Relaxed structures from a DFT study of interstitial H in amorphous InGaZnO4 (cooled at 270 K/ps)

They can include metastable forms and reference structures, such as a clean host or a free molecule. Learned potentials proposed many of the starting structures, and made any amorphous part.

A periodic cell (Ga24HIn24O96Zn24, charge +1), relaxed in HSE06:
169
Lattice="12.9061 0 0 0 12.9061 0 0 0 12.9061" pbc="T T T"
O 2.14 12.309 0.082
Zn 2.841 3.008 0.157
O 2.526 7.246 0.252
Zn 5.556 3.132 0.381
Zn 6.4 7.353 0.371
O 4.279 1.585 0.555
O 6.285 12.103 0.644
O 10.02 4.285 0.816
Ga 10.661 10.432 0.779
O 11.248 12.15 0.831
O 12.134 6.162 1.016
O 7.353 2.82 1.132
In 1.243 5.957 1.188
Zn 10.429 2.408 1.298
O 8.905 10.417 1.323
In 8.015 4.784 1.53
O 11.648 9.072 1.46
Zn 0.841 2.225 1.677
O 5.042 7.43 1.736
In 3.256 8.541 1.702
O 1.575 10.04 1.707
O 1.839 4.048 1.774
O 4.039 12.204 2.165
O 9.57 0.962 2.277
Zn 10.963 5.368 2.322
Ga 4.231 1.238 2.413
Zn 7.715 1.355 2.409
O 8.22 7.462 2.381
In 1.947 12.085 2.406
O 12.026 1.969 2.483
Ga 11.193 0.116 2.597
Ga 8.263 9.269 2.586
Zn 5.964 11.806 2.575
O 2.274 1.272 2.652
O 1.564 7.436 2.915
O 4.392 3.043 2.992
In 0.142 8.991 2.994
O 6.589 10.02 3.015
O 12.774 12.066 2.963
O 6.61 5.2 3.191
Ga 5.191 6.41 3.213
O 5.975 0.776 3.255
Ga 2.883 4.045 3.341
O 9.225 4.979 3.305
O 12.226 4.918 3.698
O 3.764 8.826 3.797
O 3.641 5.689 3.895
O 11.692 7.665 3.949
Zn 5.98 3.497 3.958
Ga 7.886 6.529 3.958
O 9.444 9.758 3.981
O 7.752 2.501 4.06
Ga 5.534 9.134 4.234
In 12.53 3.094 4.55
O 1.766 3.288 4.535
O 6.18 7.423 4.465
O 2.141 12.249 4.545
O 10.61 12.39 4.587
Zn 2.017 1.394 4.749
Ga 9.052 3.644 4.661
Ga 12.388 6.247 4.911
In 2.675 7.379 4.868
Ga 10.308 8.388 4.884
O 7.617 12.256 4.934
O 0.419 9.825 4.95
In 12.879 11.96 5.016
Ga 9.186 11.264 5.061
Ga 6.835 1.148 5.205
O 9.03 7.149 5.218
O 10.543 2.793 5.309
O 0.007 1.153 5.392
O 5.33 10.263 5.689
Zn 9.983 0.989 5.787
O 5.755 2.767 5.754
O 1.103 6.396 5.788
O 8.277 4.712 5.94
In 3.653 12.021 5.868
O 5.461 0.104 6.18
H 12.738 1.319 6.355
O 11.288 6.283 6.38
O 10.969 9.217 6.413
Ga 6.696 11.393 6.408
O 2.727 1.102 6.627
O 8.126 1.519 6.576
O 0.076 3.796 6.566
O 8.381 10.461 6.572
Ga 9.505 5.889 6.697
Ga 12.739 9.748 6.715
Zn 4.473 1.892 6.807
O 3.317 7.864 6.939
Zn 6.704 3.975 6.983
O 12.759 11.551 7.078
Ga 1.201 5.079 7.151
O 5.808 5.648 7.204
O 2.958 10.85 7.313
O 9.982 12.735 7.431
Zn 11.465 3.371 7.626
O 2.921 4.741 7.692
In 4.572 9.535 7.662
O 8.88 7.222 7.827
Zn 7.044 6.832 7.944
In 9.51 9.281 7.906
O 12.396 1.594 8.011
Zn 11.928 7.107 8
O 10.04 4.585 8.128
O 5.963 11.053 8.117
Ga 8.614 0.784 8.188
O 0.386 8.857 8.229
In 1.55 1.587 8.272
In 4.234 6.373 8.268
O 0.245 5.761 8.597
Zn 2.2 8.403 8.595
In 11.686 12.607 8.595
O 4.3 2.276 8.691
O 5.636 8.06 8.659
O 7.09 3.466 8.885
Zn 2.496 11.377 9.103
O 9.652 1.971 9.19
Ga 8.891 3.643 9.18
Ga 3.409 3.789 9.228
O 7.243 0.274 9.306
O 10.91 8.098 9.256
O 10.914 10.774 9.343
O 3.305 9.73 9.596
O 1.534 12.882 9.575
O 1.801 3.062 9.716
O 8.46 9.396 9.694
O 2.747 6.931 9.8
Ga 6.088 11.748 9.793
In 5.878 1.755 9.862
Zn 9.451 6.981 9.933
O 7.542 6.47 9.965
O 4.593 4.947 10.063
In 12.357 9.452 10.189
In 0.864 6.284 10.435
In 6.766 8.373 10.503
Ga 9.624 10.404 10.65
Zn 10.945 2.074 10.659
O 4.911 12.887 10.713
O 11.77 0.303 10.752
In 6.674 4.844 10.873
O 8.845 4.076 11.002
O 6.011 10.361 10.974
O 11.716 3.793 11.05
Zn 4.174 9.223 11.218
Zn 0.673 3.431 11.306
O 0.706 10.746 11.343
O 0.107 7.9 11.38
In 0.795 0.106 11.535
O 6.421 2.805 11.498
O 10.261 6.47 11.63
O 5.096 7.546 11.606
O 8.831 11.743 11.554
In 3.652 6.053 11.804
Ga 10.37 4.692 11.924
O 1.547 5.074 11.921
O 10.743 9.643 11.936
Zn 8.178 2.475 12.226
Zn 10.264 12.844 12.232
O 9.922 1.799 12.37
O 7.558 8.645 12.457
O 1.139 2.02 12.582
In 7.396 10.667 12.703
In 11.447 7.71 12.751
Ga 1.797 10.454 12.768
In 4.372 12.441 12.787
O 4.154 4.348 12.853
O 6.93 5.506 12.88
O 3.587 10.011 12.866

A periodic cell (Ga24HIn24O96Zn24, charge +1), relaxed in r2SCAN:
169
Lattice="12.9061 0 0 0 12.9061 0 0 0 12.9061" pbc="T T T"
O 4.181 4.369 0.006
O 2.127 12.311 0.023
Zn 2.807 3.086 0.146
O 2.496 7.254 0.193
Zn 5.545 3.072 0.354
Zn 6.431 7.403 0.427
O 4.207 1.607 0.581
Ga 10.647 10.421 0.75
O 6.288 12.179 0.67
O 10.041 4.237 0.836
O 11.308 12.114 0.844
O 12.092 6.127 1.012
O 7.348 2.777 1.102
In 1.219 5.958 1.181
Zn 10.388 2.342 1.283
O 8.909 10.498 1.349
In 7.98 4.742 1.519
O 11.547 9.022 1.476
Zn 0.845 2.148 1.58
O 1.534 10.012 1.608
O 5.007 7.382 1.728
In 3.243 8.535 1.666
O 1.784 4.018 1.791
O 9.523 0.872 2.203
O 3.999 12.194 2.174
Zn 10.935 5.362 2.34
O 8.192 7.49 2.329
Ga 4.152 1.237 2.436
Zn 7.677 1.315 2.389
O 12.027 1.793 2.401
In 1.901 11.991 2.424
Ga 8.243 9.296 2.55
Zn 5.949 11.839 2.604
Ga 11.129 12.879 2.607
O 2.171 1.204 2.67
O 1.524 7.435 2.843
O 6.552 10.024 2.944
In 0.103 9.004 2.965
O 4.265 3.017 3.11
O 12.684 11.74 3.057
O 5.914 0.812 3.246
O 6.545 5.201 3.206
O 9.166 5.001 3.292
Ga 5.097 6.41 3.261
Ga 2.804 4.115 3.385
O 12.185 4.822 3.723
O 3.739 8.893 3.749
O 3.525 5.753 3.938
Ga 7.835 6.564 3.899
O 11.668 7.597 3.933
O 7.7 2.51 4.026
Zn 5.915 3.487 3.962
O 9.403 9.745 3.99
Ga 5.508 9.162 4.196
In 12.382 2.852 4.309
O 6.163 7.452 4.446
O 1.64 3.3 4.539
O 2.078 12.153 4.549
Ga 8.996 3.655 4.637
O 10.576 12.424 4.561
Zn 1.945 1.349 4.727
O 7.53 12.211 4.798
Ga 12.367 6.178 4.91
In 2.457 7.67 4.91
Ga 10.284 8.364 4.854
O 0.834 9.292 5.021
Ga 9.138 11.31 4.993
O 10.482 2.737 5.096
In 12.818 12.114 5.092
Ga 6.841 1.145 5.187
O 9.05 7.066 5.167
O 0.051 1.214 5.454
O 5.332 10.272 5.671
O 5.785 2.781 5.783
O 1.076 6.338 5.828
In 3.639 12.039 5.846
Zn 10.107 1.048 5.875
H 1.226 3.466 5.884
O 8.381 4.585 6.099
O 5.463 0.115 6.169
O 11.338 6.091 6.44
O 11.066 9.134 6.362
Ga 6.69 11.423 6.396
O 2.727 1.127 6.574
O 8.164 1.356 6.55
Ga 12.89 9.621 6.626
O 8.448 10.611 6.601
Ga 9.513 5.901 6.712
Zn 4.472 1.89 6.795
O 0.725 3.564 6.795
Zn 6.662 4.023 7.009
O 3.281 7.892 6.99
O 12.786 11.42 7.021
O 5.86 5.738 7.158
Ga 1.364 5.219 7.276
O 2.905 10.842 7.27
O 10.204 12.858 7.499
In 4.553 9.559 7.649
O 8.904 7.329 7.742
O 3.058 4.827 7.764
Zn 7.084 6.925 7.907
Zn 11.962 7.135 7.945
In 9.607 9.367 7.908
In 1.302 1.811 8.009
O 5.938 11.065 8.094
Ga 8.682 0.735 8.204
O 0.4 8.743 8.215
In 4.314 6.434 8.321
O 10.02 4.879 8.489
O 12.217 2.003 8.666
O 4.388 2.307 8.662
Zn 11.767 3.928 8.65
O 0.134 5.571 8.669
O 5.66 8.113 8.687
Zn 2.229 8.451 8.683
In 11.892 12.625 8.66
O 7.051 3.528 8.897
Zn 2.357 11.408 9.015
Ga 8.841 3.672 9.228
O 10.925 8.055 9.242
O 7.274 0.211 9.284
O 9.468 1.974 9.324
Ga 3.479 3.769 9.261
O 10.935 10.774 9.295
O 1.212 12.885 9.299
O 8.436 9.553 9.634
O 3.3 9.826 9.608
O 1.864 3.038 9.688
In 5.945 1.737 9.833
Zn 9.562 6.719 9.76
O 2.702 6.929 9.825
Ga 6.086 11.729 9.781
O 7.591 6.473 9.915
O 4.623 4.983 10.105
In 12.338 9.425 10.183
Zn 11.028 1.979 10.507
In 0.845 6.282 10.514
In 6.885 8.379 10.523
Ga 9.627 10.488 10.629
O 4.911 12.888 10.702
O 11.742 0.176 10.84
O 11.716 3.837 10.872
In 6.685 4.872 10.898
O 6.035 10.363 10.989
O 8.801 4.079 11.071
Zn 0.686 3.393 11.212
Zn 4.246 9.265 11.188
O 0.79 10.737 11.201
In 0.821 0.115 11.445
O 0.087 7.907 11.432
O 6.423 2.786 11.501
O 10.288 6.404 11.568
O 5.149 7.58 11.599
O 8.85 11.8 11.592
In 3.704 6.079 11.831
Ga 10.373 4.63 11.932
O 10.737 9.658 11.904
O 1.54 5.008 11.953
Zn 8.204 2.428 12.182
O 9.999 1.848 12.311
Zn 10.29 12.876 12.287
O 1.138 2.022 12.522
O 7.609 8.681 12.506
In 11.362 7.68 12.747
Ga 1.826 10.447 12.68
In 7.392 10.724 12.718
O 3.623 10.03 12.847
In 4.362 12.451 12.785
O 6.938 5.56 12.889

A periodic cell (Ga24HIn24O96Zn24, charge +1), relaxed in HSE06:
169
Lattice="12.9061 0 0 0 12.9061 0 0 0 12.9061" pbc="T T T"
Zn 2.812 3.089 0.15
O 2.497 7.215 0.197
Zn 5.551 3.093 0.337
Zn 6.415 7.39 0.414
O 4.221 1.625 0.592
O 6.259 12.141 0.645
O 10.038 4.244 0.827
Ga 10.633 10.398 0.757
O 11.274 12.093 0.86
O 12.107 6.137 1.016
O 7.35 2.79 1.102
In 1.222 5.935 1.167
Zn 10.39 2.343 1.269
O 8.893 10.465 1.341
In 7.977 4.745 1.519
O 11.565 9.014 1.47
Zn 0.852 2.13 1.573
O 1.525 10.036 1.632
O 4.999 7.376 1.729
In 3.235 8.513 1.656
O 1.791 4.015 1.788
O 9.527 0.888 2.216
O 3.985 12.207 2.16
Zn 10.936 5.36 2.333
O 8.184 7.495 2.338
Ga 4.155 1.238 2.44
Zn 7.68 1.336 2.402
O 12.025 1.815 2.382
In 1.911 11.986 2.465
Ga 8.223 9.296 2.563
Zn 5.923 11.827 2.579
Ga 11.128 12.893 2.604
O 2.175 1.194 2.672
O 1.533 7.423 2.826
In 0.113 8.96 2.954
O 6.541 10.025 2.965
O 4.25 3.003 3.139
O 12.694 11.817 3.063
O 5.917 0.801 3.235
O 6.539 5.199 3.208
O 9.152 4.99 3.28
Ga 5.092 6.409 3.26
Ga 2.794 4.11 3.392
O 12.163 4.825 3.734
O 3.737 8.863 3.744
O 3.523 5.744 3.932
Ga 7.827 6.563 3.896
O 11.668 7.6 3.943
O 7.689 2.508 4.043
Zn 5.904 3.487 3.976
O 9.387 9.741 3.999
Ga 5.497 9.152 4.206
In 12.363 2.855 4.284
O 6.159 7.446 4.44
O 1.611 3.308 4.53
Ga 8.989 3.656 4.634
O 2.078 12.162 4.572
O 10.564 12.415 4.567
Zn 1.927 1.363 4.734
O 7.53 12.211 4.829
Ga 12.364 6.18 4.915
In 2.454 7.669 4.909
Ga 10.277 8.362 4.853
O 0.825 9.27 5.011
Ga 9.133 11.303 5.006
O 10.474 2.733 5.074
In 12.8 12.143 5.091
Ga 6.838 1.143 5.2
O 9.055 7.053 5.154
O 0.033 1.232 5.431
O 5.338 10.251 5.685
O 5.788 2.776 5.797
O 1.08 6.334 5.821
Zn 10.099 1.047 5.87
H 1.208 3.457 5.896
In 3.621 12.062 5.874
O 8.397 4.584 6.103
O 5.445 0.11 6.157
O 11.341 6.101 6.443
O 11.057 9.134 6.359
Ga 6.686 11.412 6.394
O 2.716 1.14 6.591
O 8.164 1.347 6.557
Ga 12.879 9.624 6.61
O 8.452 10.605 6.612
Ga 9.519 5.905 6.71
Zn 4.474 1.885 6.809
O 0.747 3.562 6.812
Zn 6.669 4.033 7.011
O 3.29 7.899 6.986
O 12.772 11.421 6.998
O 5.863 5.744 7.174
Ga 1.372 5.221 7.272
O 2.921 10.845 7.275
O 10.213 12.876 7.517
O 8.903 7.329 7.729
In 4.558 9.568 7.653
O 3.062 4.845 7.774
Zn 7.083 6.939 7.918
In 9.605 9.356 7.906
In 1.31 1.818 8.033
Zn 11.97 7.138 7.953
O 5.929 11.085 8.092
Ga 8.69 0.746 8.209
O 0.399 8.76 8.207
In 4.318 6.445 8.315
O 10.029 4.885 8.492
O 12.236 1.999 8.672
O 4.416 2.324 8.671
Zn 11.774 3.93 8.666
O 0.152 5.579 8.671
O 5.655 8.123 8.686
Zn 2.232 8.453 8.665
In 11.892 12.626 8.665
O 7.067 3.539 8.901
Zn 2.362 11.406 9.012
Ga 8.851 3.684 9.23
O 10.924 8.068 9.234
O 7.28 0.223 9.288
O 9.474 1.989 9.317
Ga 3.496 3.781 9.256
O 10.948 10.775 9.309
O 1.209 12.877 9.299
O 8.45 9.532 9.636
O 3.296 9.824 9.605
O 1.89 3.036 9.687
In 5.965 1.749 9.832
Zn 9.565 6.732 9.769
O 2.712 6.935 9.816
Ga 6.089 11.743 9.778
O 7.593 6.487 9.923
O 4.632 4.994 10.103
In 12.341 9.426 10.18
Zn 11.019 1.973 10.517
In 0.873 6.287 10.505
In 6.876 8.386 10.518
Ga 9.638 10.462 10.631
O 4.931 0.003 10.702
O 11.756 0.179 10.842
O 11.715 3.823 10.879
In 6.693 4.883 10.889
O 6.034 10.368 10.971
O 8.808 4.09 11.069
Zn 0.694 3.382 11.207
Zn 4.242 9.266 11.19
O 0.769 10.728 11.232
In 0.829 0.1 11.433
O 0.084 7.896 11.401
O 6.43 2.804 11.487
O 10.309 6.406 11.573
O 5.148 7.572 11.584
O 8.859 11.768 11.596
In 3.713 6.08 11.826
Ga 10.378 4.637 11.928
O 1.528 5.004 11.935
O 10.739 9.639 11.912
Zn 8.207 2.451 12.187
O 9.988 1.831 12.311
Zn 10.294 12.862 12.284
O 1.146 2.005 12.513
O 7.578 8.684 12.493
In 11.392 7.676 12.739
Ga 1.828 10.453 12.697
In 7.39 10.714 12.704
In 4.366 12.504 12.771
O 4.176 4.375 12.89
O 6.941 5.545 12.886
O 3.588 9.953 12.864
O 2.178 12.309 12.868

A periodic cell (Ga24HIn24O96Zn24, charge +1), relaxed in r2SCAN:
169
Lattice="12.9061 0 0 0 12.9061 0 0 0 12.9061" pbc="T T T"
O 4.178 4.374 0.005
O 2.142 12.319 0.04
Zn 2.81 3.08 0.161
O 2.525 7.256 0.189
Zn 5.557 3.112 0.385
Zn 6.418 7.389 0.391
O 4.238 1.613 0.579
Ga 10.666 10.401 0.726
O 6.303 12.175 0.663
O 10.074 4.216 0.808
O 11.342 12.083 0.819
O 12.133 6.089 1.023
O 7.365 2.801 1.106
In 1.261 5.965 1.184
Zn 10.447 2.318 1.265
O 8.925 10.471 1.322
In 8.033 4.77 1.486
O 11.591 9.019 1.451
O 1.56 10.044 1.626
Zn 0.815 2.236 1.668
O 5.033 7.406 1.726
In 3.26 8.544 1.668
O 1.813 4.037 1.818
O 9.534 0.822 2.164
O 4.024 12.22 2.19
Zn 11.012 5.245 2.336
O 8.216 7.458 2.295
Ga 4.172 1.265 2.434
Zn 7.718 1.329 2.363
O 12.02 1.763 2.367
In 1.917 12.033 2.422
Ga 11.202 0.018 2.547
Ga 8.235 9.263 2.497
Zn 5.973 11.843 2.599
O 2.2 1.243 2.68
O 1.543 7.463 2.838
O 6.561 10.013 2.91
In 0.132 9.047 2.962
O 4.312 3.049 3.086
O 12.692 11.761 3.077
O 5.947 0.829 3.245
O 6.583 5.205 3.181
Ga 5.13 6.414 3.243
O 9.211 4.986 3.272
Ga 2.834 4.129 3.422
O 12.207 4.827 3.794
O 3.761 8.914 3.751
Zn 5.971 3.498 3.933
O 3.557 5.785 3.926
Ga 7.861 6.556 3.88
O 11.678 7.659 3.899
O 7.762 2.494 4.026
O 9.369 9.718 3.969
Ga 5.535 9.159 4.185
O 6.197 7.45 4.428
O 2.083 12.185 4.548
Ga 9.052 3.663 4.618
O 10.58 12.437 4.616
Zn 1.995 1.422 4.713
O 1.768 3.363 4.667
Ga 10.289 8.366 4.843
O 7.519 12.173 4.751
In 12.556 3.107 4.906
Ga 12.38 6.266 4.88
In 2.483 7.671 4.902
Ga 9.132 11.297 4.894
O 0.844 9.31 5.03
Ga 6.808 1.133 5.12
In 12.849 12.164 5.1
O 10.525 2.75 5.161
O 9.057 7.069 5.152
O 0.158 1.217 5.664
O 5.416 10.233 5.687
Zn 9.999 1.041 5.761
O 5.815 2.773 5.752
O 1.084 6.349 5.795
In 3.631 12.081 5.866
O 8.392 4.588 6.073
O 5.486 0.106 6.156
O 11.053 9.158 6.344
O 11.334 6.174 6.407
Ga 6.714 11.444 6.393
O 8.158 1.285 6.51
O 2.768 1.14 6.568
Ga 12.881 9.633 6.621
Ga 9.525 5.902 6.698
O 8.597 10.775 6.657
Zn 4.476 1.947 6.775
O 0.213 3.648 6.949
Zn 6.68 4.016 6.997
O 3.29 7.901 6.973
O 12.723 11.431 7.014
O 5.825 5.703 7.144
Ga 1.287 5.114 7.165
O 2.944 10.852 7.277
H 9.7 11.932 7.309
In 4.584 9.55 7.636
O 10.088 12.792 7.609
O 2.986 4.767 7.686
O 8.867 7.306 7.727
In 1.163 1.789 7.83
Zn 7.052 6.883 7.903
In 9.619 9.282 7.914
Zn 12.003 7.135 7.953
O 5.991 11.054 8.094
Ga 8.55 0.858 8.239
O 0.402 8.79 8.224
In 4.255 6.392 8.277
Zn 11.803 3.896 8.468
O 10.045 4.883 8.454
O 12.124 1.8 8.625
O 4.385 2.314 8.645
O 0.185 5.655 8.65
O 5.65 8.078 8.675
Zn 2.235 8.464 8.663
In 11.965 12.56 8.738
O 7.072 3.503 8.876
Zn 2.408 11.416 9.04
Ga 3.391 3.735 9.204
Ga 8.856 3.713 9.227
O 10.922 8.04 9.236
O 7.214 0.255 9.324
O 9.485 2.009 9.272
O 10.941 10.755 9.29
O 1.246 12.868 9.309
O 1.765 2.997 9.569
O 8.435 9.545 9.614
O 3.332 9.822 9.599
Zn 9.576 6.691 9.771
O 2.734 6.95 9.81
Ga 6.055 11.73 9.783
In 5.859 1.75 9.892
O 7.598 6.452 9.904
O 4.571 4.932 10.062
In 12.349 9.41 10.205
Zn 11.049 1.952 10.473
In 0.868 6.283 10.485
In 6.878 8.37 10.495
Ga 9.628 10.466 10.624
O 4.864 12.871 10.706
O 11.729 3.802 10.805
O 11.762 0.153 10.884
In 6.66 4.867 10.877
O 6.034 10.358 10.98
O 8.807 4.087 11.063
Zn 0.702 3.378 11.175
Zn 4.241 9.242 11.19
O 0.796 10.735 11.216
O 0.106 7.891 11.44
In 0.855 0.148 11.456
O 6.424 2.804 11.516
O 10.325 6.375 11.565
O 5.155 7.554 11.58
O 8.86 11.79 11.576
In 3.693 6.059 11.796
Ga 10.413 4.592 11.898
O 1.57 4.998 11.913
O 10.738 9.624 11.886
Zn 8.211 2.441 12.186
O 9.997 1.842 12.283
Zn 10.294 12.87 12.299
O 1.154 2.049 12.539
O 7.605 8.672 12.481
Ga 1.832 10.456 12.69
In 7.397 10.717 12.701
In 11.393 7.642 12.762
O 3.631 10.031 12.846
In 4.366 12.448 12.805
O 6.936 5.547 12.871

A periodic cell (Ga24HIn24O96Zn24, charge +1), relaxed in HSE06:
169
Lattice="12.9061 0 0 0 12.9061 0 0 0 12.9061" pbc="T T T"
O 2.171 12.317 0.014
Zn 2.836 3.074 0.147
O 2.533 7.223 0.192
Zn 5.574 3.124 0.375
Zn 6.414 7.373 0.379
O 4.262 1.622 0.597
O 6.267 12.123 0.65
Ga 10.655 10.37 0.72
O 10.075 4.229 0.781
O 11.336 12.047 0.76
O 12.157 6.095 1.035
O 7.384 2.801 1.1
Zn 10.433 2.325 1.208
In 1.275 5.943 1.17
O 8.919 10.442 1.316
O 11.613 9.009 1.441
In 8.039 4.764 1.476
Zn 0.852 2.237 1.64
O 5.033 7.394 1.724
In 3.264 8.521 1.664
O 1.549 10.069 1.664
O 1.839 4.038 1.81
O 9.561 0.82 2.161
O 12.028 1.782 2.225
O 4.009 12.232 2.201
Zn 11.025 5.231 2.332
O 8.22 7.471 2.303
Ga 11.25 0.057 2.424
Ga 4.181 1.264 2.445
Zn 7.744 1.341 2.379
Ga 8.229 9.272 2.522
In 1.917 12.035 2.467
Zn 5.948 11.827 2.588
O 2.208 1.239 2.684
O 1.564 7.444 2.821
In 0.149 8.988 2.949
O 6.558 10.011 2.939
O 4.308 3.033 3.117
O 12.674 11.873 3.072
O 5.966 0.817 3.24
O 9.208 4.968 3.249
O 6.589 5.195 3.173
Ga 5.136 6.405 3.238
Ga 2.837 4.126 3.428
O 12.186 4.831 3.823
O 3.773 8.88 3.75
Zn 5.976 3.49 3.943
O 3.567 5.776 3.922
Ga 7.865 6.552 3.867
O 11.678 7.662 3.905
O 7.768 2.482 4.044
O 9.358 9.723 3.993
Ga 5.54 9.137 4.203
O 6.206 7.43 4.419
Ga 9.054 3.665 4.613
O 2.035 12.199 4.576
Zn 1.96 1.441 4.711
O 1.743 3.378 4.656
O 10.558 12.422 4.73
Ga 10.287 8.368 4.845
O 7.519 12.168 4.803
Ga 12.379 6.279 4.889
In 2.491 7.667 4.904
In 12.545 3.152 4.972
O 0.839 9.274 5.017
Ga 9.13 11.285 4.952
Ga 6.798 1.118 5.13
O 9.076 7.05 5.131
In 12.762 12.227 5.098
O 10.521 2.747 5.151
O 0.149 1.255 5.666
O 5.454 10.169 5.722
Zn 9.96 1.053 5.78
O 5.821 2.761 5.761
O 1.091 6.348 5.789
In 3.561 12.126 5.905
O 5.437 0.088 6.126
O 8.409 4.587 6.072
O 11.056 9.154 6.346
O 11.34 6.185 6.415
Ga 6.691 11.43 6.4
O 8.132 1.275 6.538
O 2.747 1.17 6.581
Ga 12.883 9.65 6.601
Ga 9.533 5.907 6.694
O 8.581 10.754 6.695
Zn 4.481 1.938 6.787
O 0.218 3.671 6.984
Zn 6.686 4.024 6.993
O 3.299 7.905 6.971
O 12.717 11.444 6.992
Ga 1.291 5.138 7.179
O 5.829 5.708 7.16
O 2.95 10.846 7.281
H 9.663 11.92 7.359
In 4.59 9.558 7.64
O 2.99 4.792 7.688
O 8.866 7.311 7.705
O 10.051 12.769 7.673
In 1.155 1.797 7.845
Zn 7.051 6.902 7.908
In 9.619 9.272 7.912
Zn 12.011 7.159 7.954
O 5.956 11.096 8.102
O 0.404 8.818 8.216
Ga 8.535 0.858 8.263
In 4.264 6.406 8.272
Zn 11.812 3.924 8.504
O 10.046 4.895 8.454
O 12.126 1.777 8.605
Zn 2.239 8.468 8.642
O 4.399 2.328 8.651
O 0.202 5.69 8.661
O 5.646 8.09 8.675
In 11.96 12.551 8.733
O 7.075 3.519 8.879
Zn 2.41 11.41 9.044
Ga 3.401 3.75 9.189
Ga 8.855 3.726 9.216
O 10.92 8.054 9.232
O 9.485 2.029 9.252
O 10.958 10.75 9.314
O 1.244 12.857 9.314
O 7.202 0.273 9.356
O 1.777 3.008 9.546
O 8.444 9.511 9.614
O 3.329 9.819 9.598
Zn 9.576 6.707 9.776
O 2.748 6.958 9.8
Ga 6.041 11.744 9.797
In 5.849 1.757 9.903
O 7.598 6.466 9.908
O 4.573 4.94 10.058
In 12.354 9.412 10.208
Zn 11.041 1.946 10.453
In 0.901 6.303 10.483
In 6.864 8.374 10.492
Ga 9.632 10.422 10.624
O 4.86 12.888 10.723
O 11.733 3.79 10.791
O 11.783 0.164 10.87
In 6.664 4.877 10.861
O 8.812 4.098 11.05
O 6.028 10.36 10.973
Zn 0.715 3.375 11.162
Zn 4.23 9.241 11.199
O 0.782 10.726 11.251
In 0.865 0.13 11.446
O 0.109 7.89 11.422
O 6.423 2.823 11.5
O 10.356 6.375 11.559
O 5.152 7.547 11.569
O 8.86 11.743 11.571
In 3.705 6.056 11.792
Ga 10.416 4.596 11.874
O 1.569 4.999 11.891
O 10.735 9.587 11.889
O 9.976 1.819 12.25
Zn 8.207 2.458 12.167
Zn 10.295 12.85 12.245
O 1.195 2.037 12.501
O 7.581 8.672 12.466
Ga 1.824 10.463 12.721
In 7.394 10.701 12.694
In 11.423 7.629 12.758
In 4.359 12.482 12.81
O 4.189 4.376 12.89
O 6.946 5.53 12.863
O 3.594 9.97 12.87
